Relaxed point defects in BiScO4 (P2/c)

Each is one defect in a periodic cell, named by the atoms that it adds and removes. Nearby atoms may have rearranged, and its site needn't be the most stable one. Unless it was free, the lattice is the bulk crystal's, which may come from another functional.

One Bi vacancy (Bi15O64Sc16, charge -5), loosely relaxed in r2SCAN:
95
Lattice="9.8075 -5.8033 0.0175 -9.8075 -5.8033 -0.0175 0.2605 -5.8033 -10.6436" pbc="T T T"
O -1.023 -6.449 -10.365
O -1.155 -14.972 -10.338
O -5.942 -9.283 -10.259
O -5.733 -12.212 -10.236
O -0.887 -12.173 -10.229
O 3.982 -12.2 -10.221
O -1.099 -9.29 -10.221
O 3.804 -9.273 -10.211
Sc -2.148 -13.664 -9.373
Sc 2.605 -13.664 -9.256
Bi -4.641 -10.577 -9.332
Bi 0.229 -10.558 -9.314
Bi 5.099 -10.578 -9.296
Sc -2.157 -7.635 -9.322
Sc 2.614 -7.632 -9.308
O -3.523 -12.198 -8.406
O 1.345 -12.173 -8.399
O 6.192 -12.212 -8.391
O -3.348 -9.272 -8.416
O 1.556 -9.287 -8.408
O 6.399 -9.281 -8.369
O 1.61 -14.97 -8.288
O 1.482 -6.446 -8.261
O -5.796 -10.989 -7.591
O -0.926 -10.994 -7.583
O -1.118 -8.163 -7.59
O 3.793 -8.126 -7.579
O -1.186 -13.883 -7.53
O 3.949 -10.97 -7.535
O -6.022 -8.107 -7.535
O -1.131 -5.316 -7.374
Bi 0.173 -6.734 -6.754
Bi 0.192 -12.652 -6.69
Sc -7.268 -9.702 -6.75
Sc 7.576 -9.7 -6.674
Sc -2.261 -9.643 -6.687
Sc 2.596 -9.596 -6.656
Bi -4.737 -6.815 -6.65
Bi 5.105 -6.82 -6.67
O 1.28 -10.994 -5.761
O -3.392 -8.107 -5.752
O 1.457 -13.926 -5.701
O -3.612 -10.991 -5.73
O 6.168 -10.996 -5.695
O 1.449 -8.098 -5.73
O 6.363 -8.12 -5.689
O 1.3 -5.207 -5.637
O -1.019 -12.218 -4.988
O -6.101 -9.282 -4.925
O -1.221 -9.336 -4.911
O 3.68 -9.281 -4.902
O -5.917 -6.408 -4.904
O 3.908 -6.417 -4.925
O -1.228 -3.509 -4.876
O -0.937 -6.498 -4.832
Bi -4.805 -10.581 -4
Bi 0.112 -10.627 -4.007
Bi 5.002 -10.568 -3.983
Sc -7.274 -7.772 -4.004
Sc -2.336 -7.771 -3.997
Sc 2.515 -7.728 -4.001
Sc 7.489 -7.727 -3.966
Bi 0.085 -4.824 -3.975
O 1.135 -12.303 -3.154
O -3.51 -9.282 -3.077
O 1.424 -9.312 -3.109
O 6.324 -9.28 -3.066
O -3.694 -6.407 -3.099
O 1.418 -3.534 -3.072
O 1.217 -6.415 -2.997
O 6.096 -6.417 -3.042
O -1.103 -11.01 -2.346
O -1.262 -8.122 -2.282
O 3.64 -8.12 -2.277
O -5.972 -5.192 -2.289
O 3.809 -5.189 -2.254
O -1.253 -2.295 -2.255
O -6.219 -8.108 -2.249
O -1.082 -5.191 -2.223
Bi -4.874 -6.815 -1.353
Sc -2.343 -9.702 -1.252
Sc 2.427 -9.701 -1.293
Bi 0.005 -6.849 -1.295
Bi 4.899 -6.821 -1.298
Sc -2.399 -3.794 -1.33
Sc 2.458 -3.841 -1.297
Bi 0.025 -0.932 -1.232
O 1.331 -11.123 -0.609
O -3.589 -8.106 -0.467
O 1.38 -8.083 -0.454
O 6.211 -8.128 -0.389
O -3.752 -5.167 -0.449
O 1.124 -5.192 -0.4
O 5.992 -5.187 -0.393
O 1.314 -2.362 -0.394

One Bi vacancy (Bi15O64Sc16, charge -4, atomic moments summing to 0.8 μB), loosely relaxed in r2SCAN:
95
Lattice="9.8075 -5.8033 0.0175 -9.8075 -5.8033 -0.0175 0.2605 -5.8033 -10.6436" pbc="T T T"
O 8.76 -12.208 -10.37
O -1.107 -14.96 -10.348
O -5.722 -12.215 -10.235
O -0.884 -12.194 -10.226
O 3.981 -12.198 -10.229
O -5.975 -9.297 -10.236
O -1.098 -9.283 -10.22
O 3.806 -9.265 -10.211
Sc -2.179 -13.624 -9.344
Sc 2.639 -13.622 -9.287
Bi -4.63 -10.573 -9.335
Bi 0.229 -10.554 -9.314
Bi 5.088 -10.573 -9.292
Sc -2.153 -7.623 -9.323
Sc 2.609 -7.621 -9.305
O -3.522 -12.198 -8.4
O 1.341 -12.195 -8.402
O 6.18 -12.215 -8.393
O -3.349 -9.264 -8.416
O 1.555 -9.282 -8.409
O 6.431 -9.295 -8.393
O 1.563 -14.962 -8.28
O 1.505 -6.401 -8.24
O -5.785 -10.985 -7.594
O -0.931 -10.996 -7.59
O -1.113 -8.164 -7.595
O 3.804 -8.131 -7.587
O -1.178 -13.892 -7.545
O 3.941 -10.978 -7.539
O -6.039 -8.117 -7.545
O -1.133 -5.324 -7.391
Bi 0.174 -6.734 -6.753
Bi 0.181 -12.641 -6.683
Sc -7.234 -9.742 -6.715
Sc 7.578 -9.711 -6.67
Sc -2.262 -9.64 -6.686
Sc 2.597 -9.593 -6.655
Bi 5.102 -6.826 -6.662
Bi -4.746 -6.82 -6.65
O 1.279 -10.993 -5.764
O 1.472 -13.933 -5.739
O -3.615 -10.993 -5.73
O 6.162 -10.998 -5.7
O -3.4 -8.105 -5.748
O 1.451 -8.095 -5.731
O 6.37 -8.124 -5.699
O 1.301 -5.202 -5.631
O -1.025 -12.215 -4.989
O -6.103 -9.287 -4.929
O -1.222 -9.33 -4.91
O 3.68 -9.281 -4.9
O -5.92 -6.412 -4.908
O 3.903 -6.414 -4.926
O -1.22 -3.506 -4.881
O -0.935 -6.497 -4.83
Bi -4.805 -10.588 -4.001
Bi 0.112 -10.627 -4.012
Bi 5.002 -10.571 -3.983
Sc -7.281 -7.771 -4.009
Sc -2.331 -7.77 -3.992
Sc 2.517 -7.732 -3.998
Sc 7.488 -7.732 -3.969
Bi 0.084 -4.823 -3.97
O 1.131 -12.302 -3.155
O -3.508 -9.287 -3.071
O 1.416 -9.309 -3.104
O 6.323 -9.281 -3.068
O -3.691 -6.411 -3.094
O 1.419 -3.528 -3.073
O 1.221 -6.413 -2.995
O 6.102 -6.414 -3.04
O -1.104 -11.004 -2.351
O -6.212 -8.106 -2.253
O 3.634 -8.124 -2.268
O -5.966 -5.196 -2.284
O 3.813 -5.189 -2.254
O -1.255 -2.293 -2.254
O -1.276 -8.129 -2.246
O -1.083 -5.19 -2.219
Bi -4.866 -6.82 -1.353
Sc -2.374 -9.74 -1.282
Sc 2.425 -9.712 -1.298
Bi 0.014 -6.839 -1.301
Bi 4.903 -6.827 -1.306
Sc -2.4 -3.792 -1.33
Sc 2.459 -3.839 -1.297
Bi 0.022 -0.932 -1.233
O 1.331 -11.13 -0.595
O -3.574 -8.116 -0.457
O 1.374 -8.091 -0.439
O 6.2 -8.132 -0.38
O -3.744 -5.175 -0.445
O 1.128 -5.195 -0.394
O 5.983 -5.182 -0.389
O 1.31 -2.362 -0.39

One interstitial O atom (Bi16O65Sc16, charge -2), loosely relaxed in r2SCAN:
97
Lattice="9.8075 -5.8033 0.0175 -9.8075 -5.8033 -0.0175 0.2605 -5.8033 -10.6436" pbc="T T T"
O 3.851 -15.022 -10.261
O -5.825 -12.165 -10.308
O -0.904 -12.193 -10.267
O -1.09 -15.081 -10.242
O 4.036 -12.182 -10.211
O -1.112 -9.283 -10.207
O 3.827 -9.267 -10.247
O -0.877 -6.384 -10.231
Bi -4.657 -10.532 -9.36
Bi 0.222 -16.343 -9.288
Sc -2.233 -13.509 -9.282
Sc 2.684 -13.519 -9.305
Bi 0.189 -10.6 -9.3
Bi 5.132 -10.537 -9.283
Sc -2.212 -7.718 -9.287
Sc 2.647 -7.717 -9.339
O -3.527 -12.103 -8.569
O 1.596 -15.089 -8.412
O 1.346 -12.191 -8.369
O 6.25 -12.173 -8.365
O 1.465 -9.288 -8.426
O -3.37 -9.227 -8.381
O 1.316 -6.386 -8.384
O 6.422 -9.236 -8.325
O -0.914 -14.045 -7.721
O -5.892 -10.911 -7.703
O 3.571 -8.208 -7.682
O -0.987 -11.052 -7.563
O 3.975 -10.991 -7.56
O -6.05 -8.081 -7.581
O -0.966 -5.219 -7.584
O -1.139 -8.131 -7.55
Sc -7.149 -9.661 -6.663
Sc 2.595 -9.653 -6.69
Bi -4.725 -6.819 -6.655
Bi 0.172 -6.833 -6.651
Bi 4.974 -6.831 -6.711
Bi 0.161 -12.645 -6.64
Sc -2.333 -9.693 -6.627
Sc 7.558 -9.658 -6.604
O 7.165 -7.701 -6.089
O 1.268 -5.182 -5.754
O 1.493 -13.912 -5.727
O 6.228 -11.076 -5.678
O 1.275 -11.001 -5.732
O -3.41 -8.101 -5.739
O 1.473 -8.119 -5.711
O -3.632 -10.902 -5.635
O 6.112 -8.485 -5.387
O -1.196 -9.271 -4.903
O 3.676 -9.303 -4.899
O -6.106 -9.225 -4.917
O -5.911 -6.391 -4.935
O -0.981 -6.418 -4.908
O -1.146 -3.501 -4.87
O -0.934 -12.19 -4.847
O 3.791 -6.283 -4.784
Bi -4.821 -10.56 -3.975
Bi 0.129 -10.559 -3.992
Bi 5.017 -10.582 -3.98
Sc -7.247 -7.723 -4.001
Sc -2.352 -7.744 -3.997
Sc 2.592 -7.72 -3.985
Sc 7.459 -7.749 -3.967
Bi 0.143 -4.8 -3.985
O -3.704 -6.421 -3.067
O 1.44 -3.486 -3.079
O 1.236 -12.181 -3.025
O -3.503 -9.252 -3.047
O 1.41 -9.262 -3.048
O 6.309 -9.31 -2.991
O 1.239 -6.399 -3.035
O 6.137 -6.392 -3.005
O -5.996 -5.202 -2.299
O -1.056 -5.195 -2.258
O -1.059 -10.964 -2.249
O -6.185 -8.111 -2.249
O -1.274 -8.107 -2.244
O 3.633 -8.101 -2.222
O 3.868 -5.151 -2.166
O -1.268 -2.298 -2.233
Sc -2.427 -9.654 -1.33
Sc 2.501 -9.665 -1.321
Bi -4.874 -6.817 -1.331
Bi 0.038 -6.82 -1.327
Bi 4.952 -6.809 -1.298
Sc -2.395 -3.852 -1.323
Sc 2.472 -3.859 -1.317
Bi 0.027 -0.982 -1.321
O -3.796 -5.14 -0.494
O 1.146 -10.979 -0.373
O -3.551 -8.104 -0.401
O 1.341 -8.116 -0.402
O 6.266 -8.097 -0.377
O 1.137 -5.206 -0.386
O 1.298 -2.332 -0.437
O 6.068 -5.181 -0.343

One interstitial O atom (Bi16O65Sc16, charge -1, atomic moments summing to 0.9 μB), loosely relaxed in r2SCAN:
97
Lattice="9.8075 -5.8033 0.0175 -9.8075 -5.8033 -0.0175 0.2605 -5.8033 -10.6436" pbc="T T T"
O 3.849 -15.029 -10.259
O -5.809 -12.173 -10.286
O -1.087 -15.078 -10.237
O -0.89 -12.192 -10.25
O 4.033 -12.182 -10.219
O -1.085 -9.275 -10.211
O 3.825 -9.267 -10.231
O -0.877 -6.382 -10.235
Bi -4.662 -10.535 -9.358
Bi 0.228 -16.348 -9.293
Sc -2.218 -13.517 -9.281
Sc 2.686 -13.518 -9.307
Bi 0.216 -10.587 -9.299
Bi 5.138 -10.549 -9.288
Sc -2.207 -7.717 -9.294
Sc 2.654 -7.718 -9.337
O -3.565 -12.136 -8.483
O 1.596 -15.089 -8.414
O 1.36 -12.18 -8.364
O 6.252 -12.183 -8.366
O 1.506 -9.277 -8.406
O -3.363 -9.246 -8.391
O 1.325 -6.391 -8.382
O 6.44 -9.253 -8.347
O -0.917 -14.036 -7.707
O -5.897 -10.913 -7.68
O -0.978 -11.039 -7.576
O 3.982 -10.98 -7.557
O 3.656 -8.16 -7.633
O -6.049 -8.083 -7.578
O -1.137 -8.132 -7.552
O -0.959 -5.216 -7.588
Sc 2.608 -9.66 -6.662
Sc -7.178 -9.638 -6.656
Bi -4.724 -6.816 -6.655
Bi 4.96 -6.769 -6.697
Bi 0.166 -12.635 -6.644
Sc -2.313 -9.68 -6.641
Sc 7.554 -9.668 -6.626
Bi 0.174 -6.828 -6.65
O 7.14 -7.709 -6.119
O 1.491 -13.904 -5.719
O 6.228 -11.065 -5.677
O -3.649 -10.956 -5.676
O 1.276 -10.992 -5.731
O -3.423 -8.121 -5.738
O 1.483 -8.113 -5.719
O 1.263 -5.176 -5.744
O 5.987 -8.395 -5.437
O -0.938 -12.197 -4.858
O -1.208 -9.285 -4.905
O 3.668 -9.31 -4.88
O -6.108 -9.242 -4.911
O -5.909 -6.394 -4.931
O -0.984 -6.422 -4.91
O 3.805 -6.308 -4.852
O -1.188 -3.509 -4.875
Bi -4.82 -10.563 -3.973
Bi 0.124 -10.565 -3.988
Bi 5.019 -10.588 -3.975
Sc -7.248 -7.722 -3.99
Sc -2.35 -7.742 -3.998
Sc 2.573 -7.729 -3.978
Sc 7.446 -7.747 -3.987
Bi 0.126 -4.792 -3.983
O -3.498 -9.265 -3.058
O 1.406 -9.26 -3.052
O -3.697 -6.42 -3.06
O 1.427 -3.479 -3.073
O 1.24 -12.177 -3.022
O 6.318 -9.307 -3.009
O 1.23 -6.397 -3.039
O 6.12 -6.398 -3.026
O -1.062 -10.969 -2.251
O -5.981 -5.199 -2.279
O -1.06 -5.193 -2.253
O -6.177 -8.118 -2.246
O -1.277 -8.106 -2.244
O 3.634 -8.105 -2.227
O 3.846 -5.174 -2.199
O -1.279 -2.291 -2.248
Sc -2.419 -9.653 -1.328
Sc 2.493 -9.667 -1.323
Bi -4.867 -6.82 -1.327
Bi 0.036 -6.819 -1.322
Bi 4.95 -6.814 -1.301
Sc 2.478 -3.859 -1.318
Sc -2.393 -3.848 -1.323
Bi 0.025 -0.989 -1.324
O -3.766 -5.166 -0.452
O 1.147 -10.985 -0.375
O -3.548 -8.106 -0.395
O 1.344 -8.114 -0.404
O 6.264 -8.105 -0.379
O 1.144 -5.2 -0.385
O 6.061 -5.183 -0.362
O 1.316 -2.319 -0.428

One interstitial Sc atom (Bi16O64Sc17, charge +3), loosely relaxed in r2SCAN:
97
Lattice="9.8075 -5.8033 0.0175 -9.8075 -5.8033 -0.0175 0.2605 -5.8033 -10.6436" pbc="T T T"
O 3.85 -15.002 -10.314
O -0.874 -6.359 -10.27
O -1.059 -15.055 -10.224
O -5.8 -12.16 -10.206
O -0.907 -12.168 -10.211
O 3.962 -12.103 -10.195
O -1.11 -9.269 -10.246
O 3.853 -9.207 -10.232
Bi -4.669 -10.488 -9.379
Sc -2.211 -7.708 -9.358
Bi 0.23 -16.363 -9.316
Sc -2.197 -13.53 -9.299
Sc 2.657 -13.529 -9.334
Bi 0.23 -10.524 -9.316
Bi 5.128 -10.486 -9.253
Sc 2.671 -7.707 -9.276
O 1.519 -15.054 -8.409
O 1.366 -12.169 -8.423
O 6.258 -12.162 -8.426
O -3.501 -12.103 -8.438
O 1.571 -9.269 -8.389
O -3.394 -9.207 -8.402
O 1.333 -6.359 -8.362
O 6.419 -9.199 -8.301
O -5.856 -10.972 -7.652
O -0.905 -10.975 -7.594
O 3.982 -11.006 -7.55
O -6.065 -8.158 -7.621
O -1.161 -8.103 -7.602
O -0.948 -5.146 -7.566
O -1.183 -13.89 -7.52
O 3.786 -8.114 -7.533
Bi -4.702 -6.9 -6.759
Bi 5.106 -6.739 -6.781
Bi 0.226 -12.618 -6.72
Sc -7.231 -9.687 -6.689
Sc -2.271 -9.669 -6.686
Sc 2.627 -9.684 -6.654
Bi 0.118 -6.8 -6.674
Sc 7.518 -9.65 -6.6
O 1.417 -8.154 -5.787
O 1.443 -13.965 -5.746
O 6.181 -11.07 -5.72
O -3.663 -10.984 -5.741
O 1.334 -11.027 -5.716
O -3.427 -8.15 -5.736
O 6.329 -8.036 -5.604
O 1.317 -5.292 -5.638
O -0.974 -12.147 -5.03
O -5.929 -6.568 -5.021
O -6.17 -9.363 -4.928
O -1.185 -9.295 -4.94
O 3.937 -6.535 -4.896
O -1.012 -6.408 -4.91
O -1.188 -3.45 -4.895
O 3.711 -9.398 -4.808
Bi -4.805 -10.55 -4.003
Bi 0.122 -10.587 -4.026
Sc 5.003 -8.091 -3.987
Sc -7.303 -7.802 -4.007
Sc -2.307 -7.803 -3.999
Sc 2.204 -7.64 -4.035
Bi -4.805 -5.145 -4.005
Bi 0.075 -4.785 -3.964
Sc 7.801 -7.634 -3.935
O 6.293 -9.399 -3.162
O 1.208 -12.211 -3.081
O -3.44 -9.365 -3.077
O 1.385 -9.256 -3.091
O 6.07 -6.537 -3.077
O -3.683 -6.571 -2.984
O 1.17 -6.345 -2.962
O 1.384 -3.493 -3.05
O -1.121 -11.101 -2.355
O 3.679 -8.039 -2.37
O -6.181 -8.151 -2.271
O -5.981 -5.269 -2.269
O -1.137 -5.226 -2.274
O -1.245 -8.165 -2.243
O 3.861 -5.183 -2.247
O -1.218 -2.352 -2.202
Sc 2.489 -9.652 -1.369
Sc -2.378 -9.69 -1.317
Bi -0.029 -6.817 -1.272
Sc -2.429 -3.881 -1.337
Sc 2.469 -3.866 -1.304
Bi 0.081 -0.997 -1.314
Bi -4.908 -6.903 -1.241
Bi 4.9 -6.743 -1.193
O 1.383 -8.085 -0.47
O 1.146 -10.948 -0.424
O -3.544 -8.162 -0.385
O 6.221 -8.116 -0.437
O -3.783 -5.204 -0.44
O 1.103 -5.173 -0.396
O 1.361 -2.299 -0.388
O 6.055 -5.173 -0.336

One interstitial Sc atom (Bi16O64Sc17, charge +2, atomic moments summing to 0.9 μB), loosely relaxed in r2SCAN:
97
Lattice="9.8075 -5.8033 0.0175 -9.8075 -5.8033 -0.0175 0.2605 -5.8033 -10.6436" pbc="T T T"
O 3.844 -15.011 -10.317
O -0.872 -6.362 -10.267
O -1.046 -15.044 -10.217
O -5.812 -12.165 -10.231
O -0.902 -12.164 -10.207
O 3.986 -12.129 -10.151
O -1.11 -9.269 -10.246
O 3.852 -9.216 -10.23
Bi -4.673 -10.497 -9.384
Sc -2.218 -7.71 -9.357
Bi 0.23 -16.362 -9.316
Sc -2.198 -13.531 -9.302
Sc 2.658 -13.53 -9.332
Bi 0.231 -10.52 -9.316
Sc 2.679 -7.709 -9.277
Bi 5.132 -10.497 -9.249
O -3.527 -12.129 -8.482
O 1.505 -15.042 -8.416
O 1.363 -12.164 -8.425
O 6.27 -12.166 -8.402
O 1.571 -9.267 -8.388
O -3.393 -9.216 -8.403
O 1.331 -6.362 -8.366
O 6.423 -9.208 -8.299
O -5.876 -10.986 -7.68
O -0.912 -10.972 -7.599
O -6.063 -8.16 -7.629
O -1.166 -8.099 -7.601
O 3.793 -8.133 -7.554
O -0.939 -5.135 -7.557
O -1.202 -13.883 -7.516
O 3.988 -11.009 -7.54
Bi 5.106 -6.748 -6.784
Bi 0.212 -12.612 -6.724
Sc -7.235 -9.693 -6.698
Sc -2.283 -9.677 -6.68
Bi -4.702 -6.91 -6.749
Bi 0.115 -6.801 -6.673
Sc 2.636 -9.685 -6.649
Sc 7.511 -9.646 -6.586
O 1.412 -13.961 -5.762
O -3.641 -11.018 -5.812
O 1.412 -8.161 -5.794
O 6.191 -11.083 -5.717
O 1.33 -11.024 -5.719
O -3.439 -8.167 -5.713
O 6.339 -8.054 -5.593
O 1.321 -5.305 -5.633
O -0.978 -12.137 -5.025
O -6.249 -9.301 -4.981
O -5.929 -6.555 -5.02
O -1.178 -9.284 -4.946
O 3.917 -6.587 -4.939
O -1.008 -6.401 -4.907
O -1.192 -3.445 -4.884
O 3.727 -9.411 -4.82
Sc 2.213 -7.614 -4.053
Bi 0.122 -10.577 -4.026
Bi -4.806 -10.466 -4.004
Sc 5.002 -8.061 -3.986
Sc -7.312 -7.797 -4.03
Sc -2.297 -7.798 -3.976
Bi -4.804 -5.129 -4.003
Bi 0.076 -4.775 -3.963
Sc 7.792 -7.614 -3.919
O 6.279 -9.41 -3.152
O 1.206 -12.203 -3.083
O 1.391 -9.248 -3.105
O -3.362 -9.302 -3.025
O -3.68 -6.556 -2.986
O 6.089 -6.587 -3.034
O 1.176 -6.334 -2.965
O 1.376 -3.48 -3.044
O -1.124 -11.11 -2.358
O 3.666 -8.054 -2.38
O -6.17 -8.167 -2.294
O -5.992 -5.279 -2.272
O -1.132 -5.22 -2.269
O -1.214 -8.16 -2.227
O 3.839 -5.215 -2.179
O -1.213 -2.358 -2.195
Sc 2.495 -9.645 -1.386
Sc -2.376 -9.694 -1.309
Bi -4.907 -6.91 -1.257
Bi -0.014 -6.809 -1.266
Sc -2.438 -3.881 -1.34
Sc 2.482 -3.874 -1.31
Bi 0.084 -0.996 -1.316
Bi 4.9 -6.749 -1.19
O 1.4 -8.079 -0.473
O 1.138 -10.938 -0.433
O -3.546 -8.16 -0.378
O 6.213 -8.132 -0.418
O -3.789 -5.205 -0.449
O 1.111 -5.17 -0.391
O 1.365 -2.296 -0.389
O 6.074 -5.183 -0.31

One interstitial Bi atom (Bi17O64Sc16, charge +5), loosely relaxed in r2SCAN:
97
Lattice="9.8075 -5.8033 0.0175 -9.8075 -5.8033 -0.0175 0.2605 -5.8033 -10.6436" pbc="T T T"
O 3.862 -14.975 -10.359
O -0.886 -6.352 -10.286
O -1.039 -15.047 -10.216
O -0.915 -12.165 -10.211
O -5.804 -12.144 -10.196
O 3.929 -12.051 -10.188
O -1.111 -9.267 -10.238
O 3.882 -9.174 -10.244
Sc 2.647 -13.531 -9.356
Bi -4.661 -10.452 -9.41
Sc -2.199 -7.706 -9.351
Bi 0.226 -16.376 -9.317
Sc -2.18 -13.535 -9.284
Bi 0.236 -10.527 -9.327
Sc 2.667 -7.698 -9.283
Bi 5.132 -10.448 -9.222
O -3.47 -12.063 -8.454
O 1.504 -15.047 -8.435
O 1.385 -12.159 -8.432
O 6.259 -12.156 -8.449
O 1.578 -9.264 -8.405
O -3.408 -9.183 -8.387
O 1.339 -6.353 -8.357
O 6.421 -9.177 -8.251
O -5.864 -10.957 -7.685
O -0.887 -10.976 -7.611
O -6.084 -8.187 -7.649
O -1.178 -8.106 -7.592
O -0.938 -5.153 -7.562
O -1.197 -13.897 -7.49
O 3.989 -11.022 -7.546
O 3.796 -8.127 -7.523
Bi 5.101 -6.705 -6.863
Bi -4.689 -6.957 -6.807
Bi 0.246 -12.63 -6.746
Sc -7.274 -9.709 -6.722
Sc -2.258 -9.694 -6.684
Sc 2.604 -9.716 -6.697
Bi 0.116 -6.813 -6.68
Sc 7.547 -9.7 -6.583
O -8.402 -8.204 -5.765
O 1.409 -8.188 -5.798
O 1.37 -11.052 -5.712
O 6.17 -11.121 -5.712
O -3.697 -11.012 -5.719
O -3.459 -8.202 -5.703
O 6.346 -8.008 -5.606
O 1.338 -5.354 -5.596
O -0.985 -12.072 -5.11
O -5.963 -6.66 -5.082
O -6.227 -9.401 -4.953
O -1.156 -9.278 -4.96
O 3.909 -6.588 -4.905
O -1.019 -6.394 -4.922
O 3.754 -9.513 -4.793
O 8.596 -9.22 -4.841
Sc 2.108 -7.584 -4.055
Bi 0.143 -10.577 -4.043
Bi -4.807 -10.449 -4.005
Bi 5.024 -8.109 -3.984
Sc -7.346 -7.825 -4.01
Sc -2.265 -7.809 -4.002
Bi -4.819 -5.352 -4.002
Bi 0.053 -4.774 -3.957
Sc 7.939 -7.524 -3.897
O 6.24 -9.546 -3.17
O 1.167 -12.247 -3.107
O -3.378 -9.402 -3.066
O 1.417 -9.257 -3.112
O 6.117 -6.587 -3.06
O 1.376 -3.507 -3.033
O -3.662 -6.662 -2.934
O 1.155 -6.319 -2.931
O -1.16 -11.195 -2.428
O 3.684 -8.025 -2.368
O -6.143 -8.212 -2.31
O -1.203 -8.216 -2.253
O -5.999 -5.34 -2.278
O -1.169 -5.262 -2.287
O 3.896 -5.223 -2.275
O -1.201 -2.399 -2.184
Sc 2.472 -9.708 -1.37
Sc -2.333 -9.718 -1.298
Bi -0.042 -6.836 -1.256
Sc -2.402 -3.924 -1.302
Sc 2.475 -3.892 -1.301
Bi 0.084 -1.02 -1.307
Bi -4.917 -6.965 -1.202
Bi 4.912 -6.716 -1.109
O 1.411 -8.09 -0.51
O 6.22 -8.133 -0.451
O 1.125 -10.957 -0.441
O -3.518 -8.192 -0.366
O -3.789 -5.224 -0.449
O 1.092 -5.176 -0.404
O 1.388 -2.304 -0.399
O 6.064 -5.154 -0.312

One interstitial Bi atom (Bi17O64Sc16, charge +3), loosely relaxed in r2SCAN:
97
Lattice="9.8075 -5.8033 0.0175 -9.8075 -5.8033 -0.0175 0.2605 -5.8033 -10.6436" pbc="T T T"
O 3.943 -12.151 -10.277
O -0.946 -12.087 -10.332
O 8.875 -12.099 -10.266
O -1.058 -15.011 -10.217
O 3.831 -15.05 -10.238
O -5.698 -12.238 -10.161
O -1.03 -9.157 -10.189
O 3.831 -9.231 -10.189
Sc -2.23 -13.437 -9.363
Bi 0.213 -16.335 -9.295
Sc 2.692 -13.531 -9.31
Bi -4.667 -10.559 -9.344
Bi 5.104 -10.566 -9.302
Bi 0.23 -10.539 -9.334
Sc -2.262 -7.633 -9.319
Sc 2.659 -7.64 -9.312
O -3.38 -9.241 -8.456
O 1.476 -9.184 -8.456
O 6.411 -9.198 -8.463
O 1.519 -15.034 -8.383
O 1.381 -12.151 -8.427
O 6.211 -12.163 -8.353
O 1.289 -6.347 -8.372
O -3.499 -12.114 -8.337
O -1.104 -13.88 -7.629
O -5.83 -10.974 -7.612
O -0.906 -11.017 -7.62
O 3.976 -10.965 -7.563
O -6.072 -8.088 -7.568
O -1.251 -8.12 -7.593
O 3.746 -8.073 -7.626
O -0.995 -5.171 -7.562
Sc -2.33 -9.754 -6.753
Sc 2.548 -9.629 -6.775
Sc 7.49 -9.499 -6.828
Bi 0.25 -12.639 -6.694
Sc -7.141 -9.653 -6.715
Bi 0.06 -6.835 -6.723
Bi 5.052 -6.824 -6.659
Bi -4.747 -6.813 -6.64
O 6.244 -10.918 -5.777
O 1.295 -8.111 -5.772
O 1.313 -5.272 -5.775
O -3.63 -11.032 -5.683
O 1.347 -11.041 -5.749
O -8.407 -8.23 -5.667
O -3.422 -8.135 -5.747
O 6.422 -8.081 -5.705
O 3.51 -8.97 -5.179
O -0.933 -12.269 -4.972
O -1.177 -9.441 -5.015
O -5.938 -6.373 -4.995
O 3.834 -6.356 -4.964
O -6.168 -9.31 -4.896
O -1.225 -3.664 -4.865
O -1.036 -6.473 -4.786
Sc 2.442 -7.656 -4.092
Bi -4.863 -10.628 -4.001
Bi 0.166 -10.643 -4.026
Sc -2.333 -8.175 -3.993
Sc -7.149 -7.666 -3.996
Sc 7.477 -7.556 -3.957
Bi -2.501 -5.182 -4.027
Bi 0.482 -4.637 -4.024
Bi 4.399 -10.249 -3.836
O 1.523 -9.353 -3.154
O 1.227 -12.225 -3.072
O 6.499 -9.327 -3.067
O -3.609 -6.642 -3.122
O -3.483 -9.473 -3.014
O 6.032 -6.472 -3.044
O 1.212 -6.349 -3.031
O 1.464 -3.311 -2.941
O 3.691 -8.256 -2.378
O -1.073 -5.089 -2.416
O -1.064 -11.015 -2.321
O -6.059 -8.201 -2.283
O -1.21 -8.181 -2.257
O 3.745 -5.26 -2.282
O -1.264 -2.263 -2.241
O -6.223 -5.401 -2.043
Sc 2.42 -9.663 -1.261
Bi -4.88 -6.844 -1.291
Bi 0.005 -6.817 -1.329
Bi 4.852 -6.849 -1.326
Bi 0.06 -0.993 -1.32
Sc -2.395 -9.759 -1.248
Sc 2.555 -3.848 -1.242
Sc -2.367 -3.723 -1.178
O -3.508 -8.112 -0.455
O -3.76 -5.168 -0.475
O 1.059 -5.131 -0.479
O 1.358 -8.062 -0.439
O 6.207 -8.097 -0.4
O 5.997 -5.231 -0.377
O 1.399 -2.262 -0.43
O 1.136 -10.986 -0.35
